Relaxed surfaces of Hf2Te (C2/m)

Miller indices refer to the conventional cell with roughly a = 24.9 Å, b = 3.8 Å, c = 22.8 Å, beta = 111.2°. A slab's termination, or an adsorbate's site, needn't be the most stable one. Unless it was free, the lattice is the bulk crystal's, which may come from another functional.

A (20-1) slab (24 Hf and 12 Te atoms), relaxed in r2SCAN:
36
Lattice="3.7871 0 0 1.8935 21.7448 0 0 0 25.951" pbc="T T F"
Te 3.787 18.357 7.403
Te 3.787 14.715 8.363
Hf 1.894 20.217 8.557
Te 3.787 11.034 9.151
Hf 1.894 16.847 9.217
Te 1.894 0.354 9.663
Te 3.787 7.345 9.933
Hf 1.894 13.161 10.046
Hf 3.787 18.972 10.478
Te 3.787 3.64 10.696
Hf 1.894 9.457 10.832
Hf 3.787 15.386 11.367
Hf 1.894 5.734 11.595
Hf 1.894 21.044 11.681
Hf 3.787 11.67 12.142
Hf 1.894 1.995 12.32
Hf 1.894 17.506 12.273
Hf 3.787 7.946 12.932
Hf 1.894 13.799 13.019
Hf 3.787 19.75 13.631
Hf 3.787 4.239 13.678
Hf 1.894 10.075 13.809
Hf 3.787 0.701 14.27
Hf 3.787 16.011 14.356
Hf 1.894 6.358 14.584
Hf 3.787 12.288 15.119
Te 1.894 18.105 15.255
Hf 1.894 2.773 15.473
Hf 3.787 8.583 15.905
Te 1.894 14.4 16.018
Te 3.787 21.391 16.288
Hf 3.787 4.898 16.734
Te 1.894 10.711 16.8
Hf 3.787 1.528 17.394
Te 1.894 7.03 17.588
Te 1.894 3.388 18.548

A (100) slab (24 Hf and 12 Te atoms), relaxed in r2SCAN:
36
Lattice="3.7871 0 0 0 22.751 0 0 0 26.4917" pbc="T T F"
Te 0 4.332 7.429
Hf 1.894 2.192 8.2
Te 0 7.858 8.778
Hf 0 22.748 8.921
Hf 1.894 5.629 9.328
Te 1.894 20.756 9.933
Te 0 11.382 10.099
Hf 0 3.203 10.348
Hf 1.894 9.154 10.677
Hf 1.894 1 11
Te 0 14.901 11.393
Hf 0 6.765 11.637
Hf 1.894 12.696 11.993
Hf 0 21.31 12.111
Hf 1.894 4.52 12.203
Te 0 18.463 12.603
Hf 0 10.315 12.969
Hf 0 2.141 13.224
Hf 1.894 16.263 13.268
Hf 1.894 8.089 13.523
Te 1.894 22.692 13.889
Hf 0 13.884 14.288
Hf 1.894 19.845 14.381
Hf 0 5.708 14.499
Hf 1.894 11.639 14.854
Te 1.894 3.503 15.099
Hf 0 17.404 15.492
Hf 0 9.25 15.814
Hf 1.894 15.201 16.144
Te 1.894 7.022 16.393
Te 0 20.399 16.558
Hf 0 12.775 17.164
Hf 1.894 18.407 17.57
Te 1.894 10.546 17.714
Hf 0 16.212 18.291
Te 1.894 14.072 19.063

A (115) slab (96 Hf and 48 Te atoms), relaxed in r2SCAN with the first 68 atoms held:
144
Lattice="12.5142 0 0 5.0376 29.1681 0 0 0 25.2016" pbc="T T F"
Hf 6.54 4.839 10.48
Te 4.65 12.688 10.61
Hf 6.216 10.126 10.712
Hf 9.96 5.252 10.811
Hf 8.16 7.667 10.797
Te 4.098 17.998 10.774
Hf 5.679 15.464 10.852
Te 16.064 23.316 10.93
Hf 7.684 12.968 10.984
Hf 5.13 20.789 11.001
Hf 9.224 10.437 11.052
Hf 7.127 18.304 11.122
Hf 4.569 26.119 11.145
Te 15.537 28.644 11.081
Hf 11.267 7.925 11.207
Hf 8.681 15.765 11.2
Hf 11.47 2.305 11.261
Hf 10.691 13.279 11.323
Hf 8.133 21.094 11.346
Hf 6.578 23.633 11.268
Te 12.237 10.754 11.387
Hf 6.036 28.961 11.416
Te 11.71 16.082 11.538
Hf 10.129 18.608 11.466
Hf 7.576 26.43 11.484
Hf 9.581 23.934 11.616
Hf 2.062 2.563 11.671
Hf 12.776 4.978 11.657
Te 11.162 21.4 11.694
Hf 4.006 0.104 11.756
Te 10.61 26.71 11.858
Te 5.114 2.848 12.044
Hf 3.682 5.391 11.988
Te 1.647 7.475 12.234
Te 8.002 5.312 12.967
Hf 5.967 7.396 13.214
Te 4.535 9.939 13.158
Te 4.077 15.246 13.344
Hf 5.643 12.684 13.446
Hf 9.387 7.809 13.544
Hf 7.587 10.224 13.531
Te 16.039 20.555 13.507
Hf 5.106 18.021 13.586
Hf 7.111 15.526 13.718
Hf 4.557 23.347 13.735
Te 15.491 25.874 13.663
Te 9.926 2.033 13.815
Hf 8.651 12.994 13.786
Hf 10.693 10.483 13.94
Hf 8.108 18.323 13.934
Hf 6.554 20.861 13.856
Hf 16.51 28.676 13.878
Hf 10.897 4.862 13.995
Hf 6.005 26.19 14.002
Hf 0.425 2.351 14.149
Te 11.664 13.311 14.121
Hf 10.118 15.837 14.057
Hf 7.56 23.652 14.079
Hf 9.556 21.166 14.2
Hf 7.003 28.987 14.218
Te 11.137 18.639 14.272
Hf 9.008 26.492 14.349
Hf 1.489 5.12 14.404
Hf 12.203 7.535 14.391
Te 10.589 23.958 14.428
Hf 3.433 2.661 14.489
Te 4.999 0.099 14.591
Hf 3.109 7.948 14.721
Te 9.412 0.513 6.917
Te 5.839 4.677 7.537
Te 5.461 10.144 7.597
Te 4.89 15.466 7.781
Te 4.326 20.784 7.945
Hf 7.394 2.288 7.972
Hf 8.791 5.152 8.123
Hf 6.817 7.543 8.138
Te 16.291 26.081 8.087
Hf 10.56 2.788 8.199
Hf 6.265 12.888 8.244
Hf 9.764 7.886 8.323
Te 12.682 8.27 8.337
Hf 8.296 10.411 8.261
Hf 7.748 15.752 8.399
Hf 5.714 18.224 8.39
Hf 9.194 13.204 8.478
Te 12.12 13.528 8.49
Hf 7.201 21.062 8.547
Hf 5.155 23.544 8.538
Hf 8.652 18.528 8.608
Hf 16.948 28.968 8.603
Hf 11.85 5.458 8.665
Hf 11.211 10.739 8.699
Te 11.588 18.833 8.672
Hf 6.621 26.385 8.692
Hf 10.66 16.049 8.847
Hf 8.093 23.842 8.762
Te 11.024 24.142 8.802
Te 5.49 0.281 8.851
Hf 7.576 29.144 8.941
Hf 0.836 2.401 8.952
Hf 10.111 21.358 9
Hf 9.526 26.651 9.149
Hf 4.259 2.839 9.286
Te 2.251 4.917 9.39
Te 8.6 2.681 10.397
Te 5.097 7.395 10.444
Te 4.552 5.392 14.758
Te 13.563 10.107 14.804
Te 7.398 7.871 15.811
Hf 5.39 9.948 15.915
Hf 5.161 15.304 16.053
Hf 8.813 10.387 16.25
Hf 4.576 20.598 16.201
Hf 7.11 12.811 16.261
Te 4.16 12.506 16.351
Te 3.663 17.814 16.4
Hf 6.593 18.113 16.44
Hf 16.541 25.906 16.355
Hf 10.952 2.048 16.502
Hf 10.313 7.329 16.537
Hf 8.065 15.57 16.509
Te 15.612 23.123 16.529
Hf 10.253 12.988 16.599
Hf 6.035 23.427 16.593
Hf 9.532 18.411 16.664
Hf 7.486 20.894 16.655
Te 15.081 28.427 16.712
Hf 5.492 28.752 16.723
Hf 8.972 23.732 16.812
Hf 6.938 26.203 16.803
Hf 1.353 2.377 16.94
Te 9.481 4.517 16.864
Hf 12.399 4.902 16.879
Hf 11.603 10 17.003
Hf 8.422 29.067 16.957
Hf 2.832 5.245 17.063
Hf 13.372 7.635 17.079
Te 10.91 15.875 17.115
Hf 2.255 10.5 17.23
Te 10.361 21.172 17.257
Te 9.796 26.49 17.421
Te 4.188 2.643 17.605
Te 3.81 8.111 17.664
Te 12.751 12.274 18.285

A (314) slab (96 Hf and 48 Te atoms), relaxed in r2SCAN with the first 60 atoms held:
144
Lattice="13.6121 0 0 0.9436 27.3165 0 0 0 26.691" pbc="T T F"
Te 13.573 7.398 11.14
Te 5.965 5.108 11.171
Hf 0.742 17.864 11.214
Hf 7.913 2.892 11.426
Hf 2.685 15.64 11.472
Hf 12.789 22.987 11.523
Hf 6.33 8.032 11.71
Hf 10.287 0.789 11.84
Hf 1.133 20.758 11.792
Hf 5.09 13.515 11.922
Hf 13.187 25.876 12.11
Hf 8.735 5.907 12.161
Hf 3.507 18.655 12.207
Hf 10.677 3.683 12.418
Hf 7.004 10.842 12.523
Te 11.459 14.149 12.492
Te 5.455 16.439 12.462
Hf 1.937 23.771 12.519
Hf 13.303 11.896 12.714
Hf 13.048 1.569 12.84
Hf 9.186 8.783 12.79
Te 2.089 10.226 12.796
Te 3.917 21.559 12.789
Te 9.984 19.256 12.867
Te 2.359 26.665 13.116
Hf 11.5 6.698 13.155
Hf 11.952 17.004 13.162
Te 8.424 24.353 13.2
Te 13.467 4.446 13.449
Te 5.923 2.143 13.527
Te 7.751 13.476 13.52
Hf 0.653 14.919 13.526
Hf 10.404 22.133 13.477
Hf 10.148 11.805 13.602
Te 11.992 9.553 13.824
Hf 2.835 12.86 13.793
Hf 8.846 27.247 13.797
Te 4.384 7.263 13.854
Hf 12.774 20.019 13.898
Hf 6.333 5.047 14.109
Hf 1.104 17.795 14.155
Hf 11.208 25.142 14.206
Hf 4.75 10.187 14.394
Hf 8.707 2.944 14.524
Hf 13.164 22.913 14.476
Hf 3.509 15.669 14.606
Hf 10.663 0.715 14.793
Hf 7.155 8.062 14.845
Hf 1.926 20.81 14.891
Hf 9.097 5.838 15.102
Te 3.874 18.593 15.145
Hf 5.424 12.997 15.207
Te 9.879 16.303 15.176
Hf 13.968 25.926 15.203
Hf 11.723 14.051 15.398
Hf 11.467 3.724 15.523
Hf 7.606 10.937 15.473
Te 0.508 12.38 15.479
Te 2.336 23.713 15.473
Te 8.404 21.411 15.551
Te 13.421 15.049 7.255
Te 11.844 20.136 7.614
Te 10.275 25.25 7.949
Hf 1.574 12.697 8.031
Hf 13.536 17.798 8.236
Te 7.796 3.055 8.262
Hf 3.823 10.747 8.343
Hf 6.146 8.56 8.522
Hf 11.999 22.93 8.549
Hf 2.337 15.702 8.562
Hf 4.262 13.534 8.842
Hf 9.488 0.733 8.878
Hf 0.799 20.845 8.859
Hf 2.65 18.588 9.107
Hf 7.954 5.907 9.189
Hf 12.863 25.959 9.173
Hf 6.58 11.351 9.444
Hf 1.108 23.708 9.411
Hf 10.366 3.763 9.502
Te 6.986 14.336 9.471
Hf 5.023 16.494 9.639
Hf 12.222 1.498 9.737
Te 3.655 8.038 9.779
Te 12.958 11.952 9.79
Te 5.405 19.402 9.756
Hf 8.625 8.691 9.895
Hf 3.451 21.587 9.939
Hf 10.748 6.616 10.108
Hf 1.352 9.878 10.07
Te 3.861 24.498 10.116
Te 11.543 17.08 10.186
Hf 1.9 26.694 10.263
Te 1.369 2.281 10.437
Hf 13.517 14.809 10.419
Te 9.994 22.191 10.511
Hf 13.02 4.467 10.593
Te 9.364 11.361 10.738
Hf 11.974 19.968 10.755
Te 8.423 27.309 10.841
Hf 2.179 12.776 10.879
Hf 11.705 9.624 10.985
Hf 10.419 25.096 11.064
Hf 4.401 10.635 11.189
Te 13.462 1.508 15.795
Hf 9.927 8.87 15.896
Hf 10.315 19.146 15.919
Hf 8.853 24.313 16.04
Te 11.905 6.615 16.125
Te 6.156 15.711 16.089
Hf 12.726 17.136 16.179
Te 6.912 26.518 16.198
Hf 8.527 13.942 16.344
Hf 6.381 2.107 16.378
Te 10.43 11.715 16.504
Hf 1.31 15.029 16.474
Te 4.432 4.296 16.551
Hf 11.167 22.197 16.569
Hf 4.82 7.207 16.695
Hf 8.723 -0.002 16.894
Te 2.876 9.349 16.89
Hf 3.21 12.291 16.884
Hf 13.048 19.983 16.852
Hf 11.503 25.049 17.137
Hf 7.181 5.122 17.212
Hf 2.079 17.803 17.221
Hf 13.915 22.998 17.429
Hf 9.033 2.863 17.454
Hf 5.597 10.249 17.524
Hf 11.448 0.784 17.752
Hf 7.472 8.003 17.765
Hf 3.846 15.092 17.796
Hf 10.11 16.064 17.948
Te 2.013 20.7 18.031
Hf 9.898 5.925 18.073
Hf 5.984 13.09 18.082
Te 12.602 14.871 18.179
Te 8.573 18.388 18.337
Hf 8.312 11.088 18.373
Te 14.092 25.779 18.357
Te 11.603 3.578 18.677
Hf 6.775 16.24 18.704
Te 9.998 8.697 19.051
Te 8.558 14.028 19.376
Te 4.277 17.385 19.443

A (11-5) slab (96 Hf and 48 Te atoms), relaxed in r2SCAN with the first 54 atoms held:
144
Lattice="12.5142 0 0 -1.7463 27.5719 0 0 0 26.4064" pbc="T T F"
Te 7.406 3.656 11.061
Hf 5.725 1.207 11.195
Hf 1.938 26.301 11.233
Hf 0.367 23.773 11.324
Hf 10.861 21.29 11.362
Te 9.255 18.775 11.456
Te 4.972 25.966 11.56
Hf 1.349 20.988 11.709
Hf 3.37 23.468 11.668
Hf 10.263 15.989 11.846
Hf -0.23 18.469 11.805
Te 8.661 13.491 11.955
Te 4.378 20.682 12.058
Hf 0.751 15.684 12.19
Hf 2.772 18.167 12.152
Hf 9.654 10.679 12.32
Hf -0.819 13.157 12.281
Te 7.973 8.229 12.453
Te 3.78 15.39 12.549
Hf 2.188 12.861 12.634
Hf 0.148 10.382 12.672
Hf 8.832 5.465 12.831
Te 4.512 6.447 12.782
Hf 11.025 7.897 12.785
Te 3.161 10.091 13.03
Hf 2.554 4.317 13.122
Hf 1.617 7.524 13.094
Hf 0.675 1.984 13.312
Hf -0.262 5.192 13.284
Te 9.899 26.989 13.376
Hf 3.781 1.611 13.622
Te 10.294 3.061 13.624
Hf 5.974 4.043 13.575
Hf 0.398 26.698 13.734
Hf 10.872 24.219 13.772
Te 9.28 21.69 13.858
Te 6.833 1.279 13.953
Hf 1.365 23.923 14.125
Hf 3.406 26.401 14.086
Hf -0.206 21.396 14.216
Te 8.682 16.398 14.348
Hf 10.288 18.913 14.254
Te 4.399 23.589 14.452
Hf 0.776 18.611 14.601
Hf 2.797 21.091 14.56
Hf 9.69 13.612 14.738
Hf -0.803 16.092 14.697
Te 8.088 11.114 14.847
Te 3.805 18.305 14.95
Hf 2.199 15.79 15.044
Hf 0.178 13.307 15.082
Hf 9.081 8.302 15.212
Hf 11.122 10.78 15.173
Te 7.4 5.852 15.345
Te 0.762 3.466 6.276
Te 7.585 5.65 7.487
Te 11.608 7.967 7.723
Te 10.607 26.308 7.789
Hf 3.234 3.526 7.893
Hf 1.356 5.827 7.894
Hf 1.191 1.303 8.091
Hf 4.658 6.003 8.077
Hf 1.986 8.535 8.073
Te 7.095 0.61 8.284
Hf 7.308 8.259 8.26
Te 10.017 21.077 8.307
Hf 4.151 0.919 8.43
Hf 6.149 3.357 8.438
Hf 0.954 26.026 8.453
Hf -1.093 23.624 8.618
Te 9.437 15.811 8.8
Hf 1.852 23.309 8.82
Hf 0.382 20.815 8.928
Te 4.799 22.997 8.855
Hf 3.882 25.763 8.905
Hf 10.847 18.372 9.081
Te 4.726 8.85 9.21
Te 8.799 10.58 9.272
Te 4.23 17.779 9.35
Hf 1.275 18.087 9.295
Hf -0.194 15.582 9.401
Hf 3.3 20.546 9.38
Hf 10.309 13.118 9.578
Hf 11.755 10.272 9.757
Hf 0.722 12.828 9.762
Te 3.663 12.622 9.873
Hf 2.73 15.336 9.867
Hf 9.528 7.829 10.023
Hf 2.973 6.686 10.3
Hf 0.329 7.581 10.412
Hf 2.178 10.098 10.354
Te 12.134 1.735 10.459
Hf 1.161 4.239 10.525
Hf 6.456 6.418 10.47
Hf 4.35 3.95 10.716
Te 10.867 5.363 10.664
Hf -1.099 26.552 10.845
Hf 2.67 1.468 10.915
Te 9.814 24.052 10.993
Te 3.246 13.028 15.414
Hf -0.378 8.041 15.492
Hf 1.645 10.528 15.561
Te 3.94 4.146 15.742
Hf 10.457 5.558 15.69
Hf 8.35 3.091 15.936
Hf 1.131 5.269 15.881
Te 2.672 7.773 15.948
Hf 1.963 1.928 15.995
Hf 11.834 2.822 16.106
Hf -1.632 26.982 16.053
Hf 5.278 1.679 16.384
Hf 10.33 21.744 16.539
Te 9.397 24.458 16.533
Hf -0.176 24.252 16.644
Hf 1.305 26.808 16.649
Hf 2.751 23.962 16.829
Hf 9.76 16.534 17.027
Hf 0.739 21.498 17.006
Hf -0.729 18.993 17.112
Te 8.829 19.301 17.057
Te 4.261 26.5 17.135
Te 10.08 0.659 17.196
Hf 2.213 18.708 17.325
Hf 9.178 11.317 17.501
Hf 0.164 16.265 17.478
Hf 11.207 13.771 17.586
Te 8.261 14.083 17.551
Te 3.623 21.269 17.606
Hf 1.639 13.456 17.789
Hf 8.658 6.152 17.968
Hf 10.655 8.589 17.976
Hf -0.408 11.054 17.953
Hf 7.498 1.249 18.147
Te 7.712 8.899 18.122
Te 3.043 16.003 18.1
Hf 0.306 0.973 18.333
Hf 10.148 3.505 18.329
Hf 1.101 8.205 18.315
Hf 0.936 3.682 18.512
Hf 11.572 5.982 18.513
Te 2.453 10.772 18.617
Te 3.199 1.541 18.683
Te 7.221 3.859 18.919
Te 1.53 6.043 20.131

A (40-1) slab (48 Hf and 24 Te atoms), relaxed in r2SCAN:
72
Lattice="3.7871 0 0 1.8935 42.7536 0 0 0 29.5527" pbc="T T F"
Te 3.787 4.165 7.408
Te 3.787 7.928 7.74
Te 3.787 11.686 8.051
Te 3.787 15.439 8.345
Te 3.787 19.206 8.467
Hf 1.894 2.317 8.737
Hf 1.894 5.932 8.879
Hf 1.894 9.694 9.213
Hf 1.894 13.468 9.512
Hf 1.894 17.241 9.773
Hf 3.787 0.399 10.025
Hf 1.894 20.658 10.103
Hf 3.787 3.873 10.526
Hf 3.787 7.654 10.788
Hf 3.787 11.439 11.101
Hf 3.787 15.227 11.413
Te 3.787 41.511 11.54
Hf 3.787 18.915 11.589
Te 3.787 22.144 11.702
Hf 1.894 1.929 11.755
Hf 1.894 5.649 11.947
Hf 1.894 9.441 12.243
Hf 1.894 13.232 12.543
Hf 1.894 16.997 12.887
Hf 1.894 20.557 13.333
Hf 1.894 42.628 13.489
Hf 3.787 3.633 13.582
Te 1.894 24.987 13.637
Hf 3.787 7.417 13.828
Te 1.894 28.751 13.963
Hf 3.787 11.187 14.128
Te 1.894 32.505 14.261
Hf 3.787 14.97 14.456
Te 1.894 36.248 14.543
Hf 3.787 22.948 14.725
Te 1.894 40.014 14.731
Te 1.894 1.692 14.822
Hf 3.787 18.759 14.827
Te 1.894 5.458 15.009
Hf 3.787 26.737 15.097
Te 1.894 9.202 15.292
Hf 3.787 30.519 15.425
Te 1.894 12.955 15.59
Hf 3.787 34.289 15.725
Te 1.894 16.72 15.916
Hf 3.787 38.074 15.971
Hf 3.787 41.832 16.064
Hf 1.894 21.149 16.22
Hf 1.894 24.709 16.666
Hf 1.894 28.474 17.01
Hf 1.894 32.265 17.31
Hf 1.894 36.057 17.606
Hf 1.894 39.777 17.798
Te 3.787 19.563 17.85
Te 3.787 0.195 18.013
Hf 3.787 22.791 17.963
Hf 3.787 26.48 18.14
Hf 3.787 30.268 18.452
Hf 3.787 34.052 18.765
Hf 3.787 37.834 19.027
Hf 1.894 21.048 19.449
Hf 3.787 41.307 19.528
Hf 1.894 24.466 19.78
Hf 1.894 28.238 20.041
Hf 1.894 32.012 20.34
Hf 1.894 35.774 20.674
Hf 1.894 39.389 20.816
Te 3.787 22.501 21.086
Te 3.787 26.268 21.208
Te 3.787 30.021 21.502
Te 3.787 33.778 21.813
Te 3.787 37.542 22.144

A (11-3) slab (96 Hf and 48 Te atoms), relaxed in r2SCAN with the first 52 atoms held:
144
Lattice="12.5142 0 0 -2.8924 23.5395 0 0 0 28.4404" pbc="T T F"
Hf -0.104 4.531 11.761
Hf 7.996 10.796 11.845
Hf 7.362 2.339 11.993
Hf -0.83 19.002 12.096
Hf 10.998 10.589 12.256
Hf 10.37 2.138 12.407
Te 7.034 16.815 12.397
Te 2.222 18.761 12.499
Te 6.39 8.381 12.554
Te 1.513 10.378 12.669
Te 2.788 23.537 12.724
Te 0.869 1.944 12.826
Hf 10.047 16.621 12.816
Hf 9.419 8.17 12.967
Hf 5.841 23.296 13.127
Hf 0.54 16.42 13.23
Hf -0.093 7.963 13.378
Hf 8.007 14.228 13.462
Te -0.672 21.89 13.481
Hf 8.947 23.011 13.519
Hf 7.398 5.777 13.617
Hf 3.648 20.95 13.77
Hf -1.5 14.027 13.876
Hf 10.401 5.565 14.025
Te 6.415 11.797 14.166
Te 5.796 3.381 14.336
Te 1.534 13.784 14.275
Hf 9.884 19.908 14.334
Hf 7.068 20.796 14.276
Te 0.915 5.368 14.445
Hf 9.443 11.6 14.585
Hf 8.83 3.138 14.734
Hf 0.79 19.754 14.84
Hf -0.068 11.388 14.994
Hf 11.837 2.937 15.149
Hf 8.004 17.694 15.092
Te 5.11 18.815 15.129
Hf 7.423 9.202 15.232
Hf 6.789 0.745 15.381
Hf -1.403 17.409 15.483
Hf 10.425 8.995 15.643
Hf 9.797 0.544 15.795
Te 6.461 15.221 15.784
Te 5.817 6.787 15.942
Te 1.649 17.168 15.886
Te 0.94 8.784 16.056
Te 2.215 21.943 16.112
Te 0.296 0.35 16.213
Hf 9.474 15.027 16.203
Hf 8.846 6.576 16.355
Hf 5.268 21.702 16.514
Hf -0.033 14.826 16.617
Te 0 17.402 7.112
Te 7.167 6.274 7.339
Te -0.804 8.491 7.645
Hf 11.248 0.339 7.773
Hf 10.395 14.948 7.972
Hf -1.479 22.77 8.09
Hf 9.871 6.218 8.16
Te 6.239 22.046 8.234
Hf 0.693 14.914 8.412
Hf -0.353 20.18 8.506
Hf 9.089 20.664 8.522
Hf 8.632 12.573 8.627
Hf 1.641 22.649 8.648
Hf 0.284 6.05 8.695
Te 7.764 18.108 8.745
Hf 7.964 3.916 8.774
Hf -1.016 12.364 8.84
Te 1.87 12.043 8.93
Te 2.727 20.054 8.884
Te 7.111 9.992 9.03
Te 6.401 1.418 9.134
Hf 10.907 3.588 9.065
Te 1.326 3.493 9.173
Hf -1.865 17.907 9.359
Hf 9.964 9.894 9.529
Hf 9.348 1.214 9.772
Hf 0.462 9.716 10.024
Hf 1.078 17.872 9.96
Hf 8.541 15.71 10.133
Hf 7.899 7.366 10.161
Hf -0.093 1.084 10.256
Te 2.83 0.393 10.403
Hf 4.155 22.375 10.39
Hf 10.958 7.264 10.657
Hf -0.999 15.494 10.656
Te 6.918 13.386 10.815
Te 2.136 15.335 10.874
Hf -1.926 21.491 10.902
Hf 7.702 22.288 10.851
Te 6.343 4.95 10.964
Te 1.52 7.121 11.017
Hf 9.993 13.126 11.285
Hf 1.303 21.344 11.292
Hf 9.388 4.793 11.359
Hf 0.528 12.946 11.58
Hf 8.6 19.261 11.649
Te 5.704 20.333 11.716
Hf -0.638 6.401 16.781
Hf 7.389 12.642 16.889
Te -1.247 20.347 16.922
Hf 8.417 21.443 16.915
Hf 6.753 4.242 17.032
Hf 10.442 12.462 17.195
Hf 9.832 4.056 17.381
Hf 3.107 19.37 17.371
Te 5.807 10.201 17.558
Hf 6.552 19.148 17.573
Te 5.15 1.811 17.662
Te 0.984 12.204 17.668
Hf 9.301 18.285 17.685
Te 0.412 3.818 17.791
Hf 8.916 10.055 17.81
Hf 8.305 1.655 17.985
Hf 0.098 18.116 18.164
Hf -0.621 9.849 18.332
Hf 7.434 16.045 18.409
Hf 11.303 1.491 18.497
Hf 6.908 7.699 18.538
Hf 3.483 22.837 18.667
Hf 10.438 15.722 18.938
Hf 9.853 7.527 19.114
Te 4.777 17.346 19.066
Hf 6.401 22.741 19.168
Te 6.033 13.52 19.497
Te 0.876 15.602 19.515
Te 5.403 5.381 19.577
Te 0.207 7.339 19.626
Hf 8.898 13.25 19.606
Hf 4.833 20.35 19.595
Hf 8.366 5.111 19.813
Hf -0.753 13.041 19.848
Te 9.246 22.535 19.85
Hf 8.043 19.933 19.857
Hf 6.655 2.77 20.007
Hf 11.245 4.741 19.961
Hf 7.195 10.683 20.048
Hf 2.286 18.155 19.975
Te 1.919 20.879 20.056
Te -1.88 18.376 20.352
Hf 9.994 10.638 20.464
Hf 9.46 2.481 20.57
Te 8.054 8.217 21.349

A (11-5) slab (96 Hf and 48 Te atoms), relaxed in r2SCAN with the first 53 atoms held:
144
Lattice="12.5142 0 0 -1.7463 27.5719 0 0 0 26.5393" pbc="T T F"
Te 3.368 21.719 11.223
Hf -0.354 16.792 11.394
Hf 1.687 19.27 11.356
Hf 8.569 11.782 11.524
Hf 10.589 14.265 11.485
Te 6.963 9.267 11.618
Te 2.68 16.458 11.721
Hf 1.078 13.96 11.829
Hf 11.571 11.48 11.871
Hf 7.971 6.481 12.008
Hf 9.992 8.961 11.966
Te 6.369 3.983 12.116
Te 2.086 11.174 12.219
Hf 0.48 8.659 12.314
Hf 9.403 3.648 12.443
Hf 10.974 6.176 12.352
Hf 7.362 1.171 12.481
Te 3.934 26.293 12.615
Te 1.488 5.882 12.71
Hf 10.37 0.874 12.833
Hf -0.104 3.352 12.795
Te 0.474 24.511 12.943
Hf 6.987 25.961 12.946
Hf 4.794 23.529 12.993
Te 0.869 0.583 13.191
Hf 11.03 22.38 13.284
Hf 10.093 25.588 13.255
Hf 8.214 23.255 13.445
Te 7.607 17.481 13.538
Hf 9.15 20.047 13.474
Hf 1.936 22.107 13.737
Hf -0.257 19.675 13.783
Te 6.256 21.125 13.786
Hf 8.58 14.711 13.934
Hf 10.62 17.19 13.896
Te 6.988 12.182 14.019
Te 2.795 19.342 14.115
Hf 1.113 16.893 14.248
Hf 11.587 14.415 14.286
Hf 7.996 9.405 14.415
Hf 10.016 11.888 14.377
Te 6.39 6.89 14.51
Te 2.107 14.081 14.613
Hf 0.505 11.583 14.721
Hf 10.998 9.103 14.763
Hf 7.398 4.104 14.9
Hf 9.419 6.584 14.858
Te 5.796 1.606 15.008
Te 1.513 8.797 15.111
Hf 10.401 3.799 15.244
Hf -0.093 6.282 15.206
Hf 8.83 1.271 15.335
Hf 5.043 26.365 15.373
Te 8.856 21.982 7.453
Hf 0.755 24.104 7.794
Hf 11.259 0.291 7.888
Hf 10.214 24.535 7.858
Te 7.363 26.018 7.903
Te 8.318 16.804 7.95
Te 3.828 23.84 8.043
Hf -0.33 26.685 7.979
Hf -0.788 21.759 8.156
Hf 9.683 19.359 8.3
Hf 2.814 26.449 8.447
Te 7.723 11.57 8.477
Te 3.051 18.727 8.453
Hf 0.123 19.063 8.529
Hf 11.183 16.561 8.623
Hf 2.157 21.495 8.645
Hf 9.138 14.117 8.775
Te 7.142 6.295 8.951
Te 2.505 13.511 9.019
Hf -0.435 13.818 8.981
Hf 10.606 11.311 9.085
Hf 1.591 16.295 9.065
Hf 8.551 8.861 9.247
Te 6.417 1.044 9.494
Te 1.93 8.271 9.513
Hf 11.492 8.574 9.457
Hf 1.012 11.047 9.54
Hf 10.013 6.052 9.563
Hf 8.001 3.589 9.71
Hf 10.92 3.261 9.909
Hf 9.364 0.737 10.04
Te 1.312 3.089 10.037
Hf 0.415 5.823 10.02
Hf 5.303 25.781 10.065
Hf -0.818 24.75 10.375
Hf 12.427 0.457 10.471
Hf 8.839 25.605 10.494
Te 1.088 27.28 10.465
Hf 9.708 22.4 10.554
Te 8.136 19.825 10.674
Hf 2.433 24.543 10.689
Te 6.849 23.474 10.85
Hf 0.314 22 10.938
Hf 9.132 17.052 11.012
Hf 11.163 19.544 11.049
Te 7.526 14.548 11.15
Te 3.368 23.907 15.5
Te 0.951 3.521 15.579
Hf 11.86 1.02 15.71
Hf 8.08 26.089 15.687
Hf 6.413 23.621 15.812
Te -0.091 22.203 15.897
Te -1.386 25.833 16.04
Hf 10.458 20.021 16.133
Hf 4.26 21.126 16.084
Hf 9.595 23.274 16.142
Hf 7.709 20.899 16.234
Hf 8.584 17.699 16.277
Hf 1.258 19.739 16.556
Hf 8.033 12.282 16.705
Te 7.143 15.062 16.69
Hf -0.947 17.275 16.728
Hf 10.047 14.761 16.777
Hf 0.468 14.452 16.993
Hf 7.468 7.03 17.188
Te 6.542 9.815 17.204
Hf 10.954 12.006 17.169
Te 2.03 16.961 17.242
Te 5.927 18.777 17.237
Hf 9.488 9.5 17.268
Hf -0.086 9.201 17.484
Hf 10.379 6.757 17.641
Hf 6.884 1.792 17.666
Hf 8.911 4.248 17.75
Te 5.969 4.566 17.708
Te 1.325 11.757 17.771
Hf 11.851 3.945 17.952
Hf 9.81 1.516 18.116
Hf 4.626 24.203 18.119
Hf 6.631 26.591 18.198
Te 0.741 6.496 18.262
Hf 3.432 19.327 18.335
Te 3.68 26.954 18.282
Hf 9.571 26.268 18.414
Hf 5.968 21.549 18.475
Hf 9.191 21.07 18.643
Hf 7.568 23.902 18.595
Te -0.712 19.472 18.749
Te 0.168 1.253 18.759
Te 3.053 21.955 19.008
Te 10.435 23.589 19.217
